Relaxed surfaces of Sb2O5 (C2/c)

Miller indices refer to the conventional cell with roughly a = 12.6 Å, b = 4.8 Å, c = 5.4 Å, beta = 103.9°. A slab's termination, or an adsorbate's site, needn't be the most stable one. Unless it was free, the lattice is the bulk crystal's, which may come from another functional.

A (100) slab (20 O and 8 Sb atoms), relaxed in r2SCAN:
28
Lattice="4.8069 0 0 0 5.447 0 0 0 25.4431" pbc="T T F"
O 2.118 1.071 7.069
O 2.689 3.795 7.069
Sb 1.313 2.672 7.88
Sb 3.494 5.396 7.88
O 4.479 1.652 7.958
O 0.328 4.376 7.958
O 2.019 2.587 9.664
O 2.788 5.311 9.664
O 0.384 0.659 10.857
O 4.423 3.383 10.857
Sb 1.152 2.328 11.343
Sb 3.654 5.051 11.343
O 2.77 1.27 12.154
O 2.037 3.993 12.154
O 0.366 2.377 13.289
O 4.44 5.1 13.289
Sb 3.556 1.319 14.1
Sb 1.251 4.043 14.1
O 2.019 0.264 14.586
O 2.788 2.987 14.586
O 4.423 1.059 15.779
O 0.384 3.783 15.779
O 2.075 1.995 17.485
O 2.732 4.718 17.485
Sb 3.716 0.975 17.563
Sb 1.091 3.698 17.563
O 4.522 2.576 18.374
O 0.285 5.299 18.374

A (110) slab (30 O and 12 Sb atoms), relaxed in r2SCAN:
42
Lattice="5.447 0 0 -1.5079 6.6184 0 0 0 26.9911" pbc="T T F"
O -0.159 6.381 7.057
O 0.231 2.748 7.19
Sb 0.239 4.605 7.716
O 2.772 2.295 8.159
O 2.022 4.886 8.188
Sb 1.143 1.276 8.445
O 4.905 0.578 8.991
O -0.954 4.518 9.129
Sb 2.821 3.688 9.555
O 2.142 0.185 9.755
O 1.072 2.776 10.037
Sb 3.847 0.33 10.626
O 3.858 2.407 10.761
O 2.548 5.058 10.888
O -0.165 4.732 11.641
O 0.063 0.733 11.769
Sb 0.107 2.842 11.845
O 2.777 0.455 12.487
O 1.808 2.969 12.674
Sb -0.4 6.036 13.025
O 4.527 2.649 13.45
O 3.351 5.351 13.541
Sb 2.832 1.964 13.966
O 0.624 5.031 14.317
O 1.162 0.927 14.504
Sb 2.324 5.158 15.146
O 3.876 0.649 15.222
O 2.597 3.268 15.35
O -0.117 2.942 16.103
O 4.021 5.593 16.23
Sb 0.092 1.051 16.365
O 1.36 5.224 16.954
O 1.797 1.196 17.236
Sb -0.39 4.312 17.436
O 3.386 3.482 17.862
O 4.481 0.803 18
Sb 2.796 0.105 18.546
O 0.409 3.114 18.803
O -0.341 5.704 18.832
Sb 2.193 3.395 19.275
O 2.2 5.252 19.801
O 2.591 1.619 19.934

A (331) slab (80 O and 32 Sb atoms), relaxed in r2SCAN:
112
Lattice="6.788 0 0 1.9279 16.9239 0 0 0 26.9494" pbc="T T F"
O 4.349 0.709 7.184
O 0.773 1.069 7.195
Sb 2.575 1.086 7.886
O 2.641 3.009 7.915
Sb 5.958 0.696 8.445
O 2.354 6.36 8.441
O 5.259 12.24 8.486
O 1.625 12.717 8.507
O 5.62 2.563 8.559
O 6.999 4.955 8.568
O 8.583 15.817 8.641
O 4.495 16.297 8.686
Sb 2.14 4.536 9.061
Sb 3.434 12.428 9.106
O 3.984 4.497 9.74
Sb 5.835 4.013 9.804
O 4.186 7.355 9.874
O 7.083 7.681 9.927
Sb 6.777 12.488 9.854
O 6.478 14.375 9.882
O 4.792 0.351 9.983
O 7.407 10.671 10.049
O 3.318 10.828 10.048
O 0.776 0.865 10.087
Sb 2.234 7.385 10.122
O 3.675 14.004 10.053
Sb 3.16 15.838 10.08
O 1.045 3.386 10.188
O 2.001 5.725 11.107
Sb 5.585 7.502 11.193
Sb 6.463 15.812 11.207
O 2.997 1.989 11.321
O 6.126 5.442 11.287
O 5.255 9.367 11.336
O 5.501 12.194 11.329
O 5.809 2.657 11.365
O 2.343 8.749 11.422
O 4.569 16.076 11.399
Sb 1.966 10.624 11.494
O 1.483 12.627 11.486
O 8.488 15.386 11.461
Sb 1.097 2.11 11.654
O 4.343 6.997 12.632
Sb 5.255 10.782 12.609
O 4.913 0.36 12.725
Sb 4.325 2.319 12.68
O 3.973 4.187 12.689
Sb 0.808 5.456 12.753
O 7.02 7.402 12.794
O 3.346 10.957 12.802
O 6.48 14.478 12.777
O 0.824 0.707 12.871
O 1.119 3.59 12.864
O 7.292 10.266 12.864
O 3.623 13.738 12.91
Sb 1.711 13.959 13.006
Sb 4.073 5.639 13.943
O 2.16 5.861 14.04
O 3.032 1.967 14.079
O 2.438 8.641 14.148
O 5.28 9.332 14.086
O 4.665 16.008 14.085
O 5.731 2.314 14.225
O 6.092 5.12 14.172
O 5.552 12.196 14.156
Sb 4.976 14.142 14.196
Sb 6.319 0.355 14.269
Sb 7.317 8.816 14.34
O 1.441 12.602 14.317
O 1.81 15.411 14.26
Sb 2.759 0.565 15.295
O 4.083 4.213 15.489
O 4.301 6.971 15.463
Sb 3.818 8.974 15.456
O 3.441 10.85 15.527
O 4.835 0.018 15.585
O 0.858 0.685 15.629
O 1.215 3.523 15.55
O 7.071 7.404 15.62
O 7.317 10.232 15.613
Sb 6.109 3.786 15.743
O 6.446 14.156 15.663
Sb 6.987 12.096 15.757
O 3.783 13.874 15.842
Sb 3.55 12.214 16.827
O 4.739 16.212 16.762
O 3.08 1.81 16.862
Sb 2.623 3.76 16.87
O 2.109 5.595 16.896
O 2.466 8.771 16.901
O 5.165 8.927 16.9
O 5.852 2.323 16.967
O 5.489 11.917 17.022
O 6.094 5.223 17.067
Sb 5.795 7.11 17.096
O 1.598 12.243 17.075
Sb 6.737 15.586 17.145
O 1.8 15.101 17.209
Sb 2.35 7.171 17.843
Sb 3.644 15.062 17.889
O 1.289 3.301 18.263
O 3.989 3.782 18.309
O 5.024 0.111 18.39
O 4.159 6.881 18.442
O 5.572 14.643 18.382
Sb 4.686 1.978 18.504
O 7.312 7.358 18.464
O 3.43 13.238 18.509
O 3.143 16.59 19.034
Sb 1.281 1.589 19.064
O 3.083 1.605 19.754
O 6.295 1.965 19.766

A (11-1) slab (30 O and 12 Sb atoms), relaxed in r2SCAN with the first 16 atoms held:
42
Lattice="6.788 0 0 2.912 6.6556 0 0 0 24.6758" pbc="T T F"
O 7.31 1.983 10.388
O 5.159 0.052 10.714
O 5.392 6.498 11.088
O 3.239 4.693 11.331
Sb 3.658 1.305 11.519
Sb 5.145 4.682 11.583
O 5.19 2.668 11.936
O 7.196 4.311 11.935
Sb 7.241 2.298 12.287
Sb 8.728 5.675 12.352
O 2.359 2.287 12.539
O 6.994 0.482 12.782
O 4.315 0.272 13.156
O 5.076 4.997 13.482
O 2.224 4.71 13.962
O 6.861 2.779 14.288
O 3.638 3.275 6.846
Sb 4.662 4.977 6.849
O 6.279 3.954 7.205
O 1.407 1.977 7.81
O 6.568 6.64 7.904
O 3.352 6.014 8.043
Sb 3.286 1.906 8.102
O 5.467 1.599 8.357
Sb 6.855 3.07 8.842
Sb 8.404 6.292 8.753
O 8.24 4.44 9.086
O 5.467 4.183 9.701
O 3.342 2.307 9.932
O 4.117 2.564 14.713
O 1.893 0.921 14.805
Sb 5.383 3.989 15.113
Sb 3.76 0.771 15.246
O 6.887 5.445 15.555
Sb 9.012 5.117 15.779
O 5.93 0.409 15.939
Sb 7.549 1.923 16.048
O 4.112 5.064 16.133
O 1.877 3.476 16.607
O 6.03 2.978 16.679
O 3.219 1.155 17.182
O 1.833 0.925 17.456
